Relaxed structures from a DFT study of AlClF adsorbed on Al/Rh-terminated RhAl(110)

They can include metastable forms and reference structures, such as a clean host or a free molecule. Learned potentials proposed many of the starting structures, and made any amorphous part.

A slab (Al33ClFRh32), relaxed in rev-vdW-DF2 with the first 32 atoms held:
67
Lattice="10.3569 0 0 -3.4523 9.7646 0 0 0 22.5" pbc="T T F"
Rh 0.863 1.221 6
Al 3.452 1.221 6
Rh 6.042 1.221 6
Al 8.631 1.221 6
Al 0 3.662 6
Rh 2.589 3.662 6
Al 5.178 3.662 6
Rh 7.768 3.662 6
Rh -0.863 6.103 6
Al 1.726 6.103 6
Rh 4.315 6.103 6
Al 6.905 6.103 6
Al -1.726 8.544 6
Rh 0.863 8.544 6
Al 3.452 8.544 6
Rh 6.042 8.544 6
Al 0 0 8.114
Rh 2.589 0 8.114
Al 5.178 0 8.114
Rh 7.768 0 8.114
Rh -0.863 2.441 8.114
Al 1.726 2.441 8.114
Rh 4.315 2.441 8.114
Al 6.905 2.441 8.114
Al -1.726 4.882 8.114
Rh 0.863 4.882 8.114
Al 3.452 4.882 8.114
Rh 6.042 4.882 8.114
Rh -2.589 7.324 8.114
Al 0 7.324 8.114
Rh 2.589 7.324 8.114
Al 5.179 7.324 8.114
Rh 0.862 1.229 10.204
Al 3.453 1.22 10.245
Rh 6.05 1.216 10.182
Al 8.629 1.215 10.243
Rh 2.581 3.66 10.204
Al 5.178 3.666 10.233
Rh 7.769 3.659 10.182
Rh -0.86 6.102 10.182
Al 1.731 6.107 10.243
Rh 4.308 6.108 10.187
Al 6.9 6.106 10.241
Al -1.73 8.543 10.233
Rh 0.871 8.537 10.182
Rh 6.035 8.549 10.187
Al 0.004 3.659 10.259
Al 3.452 8.544 10.252
Rh 4.35 2.443 12.229
Rh 6.027 4.886 12.238
Rh 7.759 7.336 12.238
Rh -0.853 9.732 12.229
Rh 7.772 0.011 12.259
Rh -0.856 2.472 12.293
Rh 0.837 4.865 12.293
Rh 2.58 7.315 12.259
Al 5.179 0 12.414
Al 8.593 4.909 12.405
Al 5.177 7.324 12.431
Al 0.002 0.027 12.454
Al 6.935 2.46 12.468
Al 3.427 4.872 12.454
Al -0.007 7.289 12.468
Al 1.818 2.377 12.623
Al 0.092 3.597 14.341
F 1.562 2.558 14.537
Cl -0.676 4.135 16.228

A slab (Al33ClFRh32), relaxed in rev-vdW-DF2 with the first 32 atoms held:
67
Lattice="10.3569 0 0 -3.4523 9.7646 0 0 0 22.5" pbc="T T F"
Rh 0.863 1.221 6
Al 3.452 1.221 6
Rh 6.042 1.221 6
Al 8.631 1.221 6
Al 0 3.662 6
Rh 2.589 3.662 6
Al 5.178 3.662 6
Rh 7.768 3.662 6
Rh -0.863 6.103 6
Al 1.726 6.103 6
Rh 4.315 6.103 6
Al 6.905 6.103 6
Al -1.726 8.544 6
Rh 0.863 8.544 6
Al 3.452 8.544 6
Rh 6.042 8.544 6
Al 0 0 8.114
Rh 2.589 0 8.114
Al 5.178 0 8.114
Rh 7.768 0 8.114
Rh -0.863 2.441 8.114
Al 1.726 2.441 8.114
Rh 4.315 2.441 8.114
Al 6.905 2.441 8.114
Al -1.726 4.882 8.114
Rh 0.863 4.882 8.114
Al 3.452 4.882 8.114
Rh 6.042 4.882 8.114
Rh -2.589 7.324 8.114
Al 0 7.324 8.114
Rh 2.589 7.324 8.114
Al 5.179 7.324 8.114
Rh 0.855 1.226 10.186
Al 3.448 1.224 10.241
Rh 6.047 1.219 10.184
Al 8.634 1.224 10.248
Rh 2.582 3.668 10.186
Al 5.175 3.659 10.235
Rh 7.775 3.655 10.183
Rh -0.855 6.098 10.183
Al 1.724 6.099 10.248
Rh 4.314 6.11 10.203
Al 6.907 6.101 10.242
Al -1.725 8.548 10.235
Rh 0.866 8.539 10.184
Rh 6.034 8.543 10.203
Al 0 3.662 10.252
Al 3.454 8.543 10.258
Rh 2.575 0.005 12.238
Rh 4.306 2.453 12.238
Rh 6.051 4.849 12.228
Rh -2.555 7.325 12.229
Rh 9.485 2.433 12.261
Rh 0.868 4.894 12.261
Rh 2.609 7.353 12.301
Rh 4.294 9.736 12.301
Al 5.14 0.027 12.402
Al 1.725 2.442 12.435
Al -1.722 4.879 12.408
Al 6.897 2.401 12.472
Al 3.449 4.904 12.454
Al 0.035 7.344 12.472
Al 5.246 7.276 12.541
Al 6.884 9.76 12.455
Al 3.497 8.513 14.37
Cl 5.228 7.287 15.114
F 2.658 9.109 15.68

A slab (Al33ClFRh32), relaxed in rev-vdW-DF2 with the first 32 atoms held:
67
Lattice="10.3569 0 0 -3.4523 9.7646 0 0 0 22.5" pbc="T T F"
Rh 0.863 1.221 6
Al 3.452 1.221 6
Rh 6.042 1.221 6
Al 8.631 1.221 6
Al 0 3.662 6
Rh 2.589 3.662 6
Al 5.178 3.662 6
Rh 7.768 3.662 6
Rh -0.863 6.103 6
Al 1.726 6.103 6
Rh 4.315 6.103 6
Al 6.905 6.103 6
Al -1.726 8.544 6
Rh 0.863 8.544 6
Al 3.452 8.544 6
Rh 6.042 8.544 6
Al 0 0 8.114
Rh 2.589 0 8.114
Al 5.178 0 8.114
Rh 7.768 0 8.114
Rh -0.863 2.441 8.114
Al 1.726 2.441 8.114
Rh 4.315 2.441 8.114
Al 6.905 2.441 8.114
Al -1.726 4.882 8.114
Rh 0.863 4.882 8.114
Al 3.452 4.882 8.114
Rh 6.042 4.882 8.114
Rh -2.589 7.324 8.114
Al 0 7.324 8.114
Rh 2.589 7.324 8.114
Al 5.179 7.324 8.114
Rh 0.855 1.22 10.202
Al 3.453 1.224 10.235
Rh 6.044 1.216 10.184
Al 0.003 3.665 10.247
Rh 2.582 3.667 10.186
Al 5.173 3.665 10.241
Rh 7.773 3.661 10.183
Rh -0.856 6.096 10.183
Rh 4.308 6.109 10.186
Al 6.901 6.101 10.234
Al -1.724 8.543 10.242
Rh 0.872 8.54 10.183
Al 3.451 8.54 10.248
Rh 6.04 8.551 10.202
Al 8.632 1.219 10.258
Al 1.727 6.103 10.252
Rh 2.622 0.002 12.229
Rh 4.3 2.446 12.238
Rh 6.032 4.895 12.238
Rh 7.777 7.292 12.229
Rh 7.787 0.031 12.301
Rh 9.472 2.413 12.3
Rh 0.854 4.874 12.261
Rh 2.594 7.335 12.261
Al 6.864 2.469 12.4
Al 3.451 4.883 12.434
Al 0.004 7.321 12.408
Al 5.212 0.02 12.471
Al 1.703 2.435 12.456
Al 8.624 4.844 12.471
Al 5.177 7.347 12.455
Al -3.385 9.718 12.547
Al 8.671 1.197 14.369
Cl -3.421 9.734 15.13
F 7.825 1.81 15.668

A slab (Al33ClFRh32), relaxed in rev-vdW-DF2 with the first 32 atoms held:
67
Lattice="10.3569 0 0 -3.4523 9.7646 0 0 0 22.5" pbc="T T F"
Rh 0.863 1.221 6
Al 3.452 1.221 6
Rh 6.042 1.221 6
Al 8.631 1.221 6
Al 0 3.662 6
Rh 2.589 3.662 6
Al 5.178 3.662 6
Rh 7.768 3.662 6
Rh -0.863 6.103 6
Al 1.726 6.103 6
Rh 4.315 6.103 6
Al 6.905 6.103 6
Al -1.726 8.544 6
Rh 0.863 8.544 6
Al 3.452 8.544 6
Rh 6.042 8.544 6
Al 0 0 8.114
Rh 2.589 0 8.114
Al 5.178 0 8.114
Rh 7.768 0 8.114
Rh -0.863 2.441 8.114
Al 1.726 2.441 8.114
Rh 4.315 2.441 8.114
Al 6.905 2.441 8.114
Al -1.726 4.882 8.114
Rh 0.863 4.882 8.114
Al 3.452 4.882 8.114
Rh 6.042 4.882 8.114
Rh -2.589 7.324 8.114
Al 0 7.324 8.114
Rh 2.589 7.324 8.114
Al 5.179 7.324 8.114
Rh 0.846 1.227 10.188
Al 3.454 1.217 10.242
Rh 6.042 1.22 10.187
Al 8.62 1.204 10.242
Rh 7.779 3.647 10.188
Rh 2.574 3.674 10.202
Al 5.181 3.663 10.242
Rh -0.846 6.092 10.202
Rh 4.307 6.11 10.181
Al 6.901 6.103 10.242
Al -1.726 8.547 10.242
Rh 0.873 8.538 10.181
Rh 6.04 8.544 10.187
Al 0.01 3.675 10.264
Al 1.727 6.104 10.269
Al 3.455 8.549 10.252
Rh 4.322 2.446 12.245
Rh 6.028 4.886 12.24
Rh -2.587 7.331 12.245
Rh -0.854 9.753 12.24
Rh 7.776 0.012 12.261
Rh -0.852 2.457 12.315
Rh 0.863 4.881 12.348
Rh 2.598 7.336 12.26
Al 5.181 0.015 12.437
Al 1.75 2.39 12.388
Al 3.472 4.881 12.409
Al 8.575 4.887 12.389
Al -0.007 7.341 12.408
Al 5.192 7.331 12.437
Al 0.011 0.012 12.461
Al 6.913 2.455 12.462
Al -0.483 2.964 14.585
Cl 0.763 4.76 14.992
F 9.442 2.31 16.049

A slab (Al33ClFRh32), relaxed in rev-vdW-DF2 with the first 32 atoms held:
67
Lattice="10.3569 0 0 -3.4523 9.7646 0 0 0 22.5" pbc="T T F"
Rh 0.863 1.221 6
Al 3.452 1.221 6
Rh 6.042 1.221 6
Al 8.631 1.221 6
Al 0 3.662 6
Rh 2.589 3.662 6
Al 5.178 3.662 6
Rh 7.768 3.662 6
Rh -0.863 6.103 6
Al 1.726 6.103 6
Rh 4.315 6.103 6
Al 6.905 6.103 6
Al -1.726 8.544 6
Rh 0.863 8.544 6
Al 3.452 8.544 6
Rh 6.042 8.544 6
Al 0 0 8.114
Rh 2.589 0 8.114
Al 5.178 0 8.114
Rh 7.768 0 8.114
Rh -0.863 2.441 8.114
Al 1.726 2.441 8.114
Rh 4.315 2.441 8.114
Al 6.905 2.441 8.114
Al -1.726 4.882 8.114
Rh 0.863 4.882 8.114
Al 3.452 4.882 8.114
Rh 6.042 4.882 8.114
Rh -2.589 7.324 8.114
Al 0 7.324 8.114
Rh 2.589 7.324 8.114
Al 5.179 7.324 8.114
Rh 0.856 1.226 10.186
Al 3.449 1.218 10.235
Rh 6.048 1.214 10.183
Al -0.002 3.658 10.248
Rh 2.587 3.669 10.203
Al 5.181 3.66 10.242
Rh 7.776 3.657 10.183
Rh -0.86 6.098 10.183
Rh 4.309 6.103 10.202
Al 6.906 6.107 10.235
Al -1.731 8.547 10.241
Rh 0.868 8.543 10.184
Al 3.455 8.547 10.247
Rh 6.034 8.549 10.186
Al 8.631 1.22 10.252
Al 1.728 6.102 10.258
Rh 2.579 0.012 12.239
Rh 4.325 2.409 12.229
Rh 6.075 4.884 12.229
Rh 7.753 7.328 12.238
Rh -0.858 2.453 12.261
Rh 0.883 4.913 12.301
Rh 2.567 7.296 12.3
Rh 4.306 9.757 12.261
Al 10.356 0 12.435
Al 6.909 2.438 12.408
Al -0.038 7.351 12.402
Al 1.723 2.463 12.455
Al 3.519 4.835 12.539
Al -1.691 4.902 12.471
Al 5.158 7.319 12.455
Al 1.719 9.726 12.472
Al 1.769 6.073 14.371
Cl 3.498 4.856 15.122
F 0.917 6.673 15.671
